Relaxed structures: P21 Te2O5(001) on P42/mnm MgF2(101)

1 cell of Te2O5(001) on 1 of MgF2(101), with [010] along [010]; the film is strained by +2.3% and −2.0% in the plane and −0.3% along its normal. The learned potential PET-MAD placed the film on the substrate, for up to three pairs of terminations. DFT then relaxed up to 6 Å on each side of the interface, with the rest of the substrate held and the rest of the film rigid, and the same atoms of each slab alone.

The strained slab of P21 Te2O5(001) alone (30 O and 12 Te atoms), relaxed in r2SCAN+rVV10:
42
Lattice="4.5863 0 0 0 5.495 0 0 0 38.4" pbc="T T F"
O 1.631 3.219 7.809
Te 0.09 2.771 8.589
O 0.65 1.371 9.843
O 0.159 4.16 9.946
O 2.703 0.033 10.838
O 2.719 2.772 10.797
Te 1.544 1.39 11.511
Te 3.818 4.162 11.624
O 0.412 0.04 12.3
O 0.442 2.782 12.321
O 2.489 1.464 13.166
O 2.985 4.165 13.307
Te 2.118 2.772 14.529
O 3.763 2.422 15.327
O 1.473 0.969 15.484
Te 4.416 0.62 16.282
O 0.731 4.711 17.473
O 0.218 1.975 17.615
O 2.79 0.627 18.449
O 2.772 3.387 18.481
Te 1.586 4.74 19.133
Te 3.88 2.024 19.28
O 0.477 3.379 19.931
O 0.496 0.641 19.971
O 2.506 4.793 20.799
O 3.025 2.055 20.94
Te 2.118 0.655 22.13
O 3.763 0.305 22.928
O 1.473 4.348 23.085
Te 4.416 3.999 23.883
O 0.731 2.594 25.074
O 0.241 5.304 25.252
O 2.762 1.256 26.09
O 2.756 4 26.075
Te 1.557 2.609 26.774
Te 3.864 5.382 26.908
O 0.465 1.227 27.589
O 0.449 3.987 27.628
O 2.507 2.618 28.452
O 2.977 5.422 28.589
Te 2.334 4.013 29.814
O 3.836 3.596 30.701
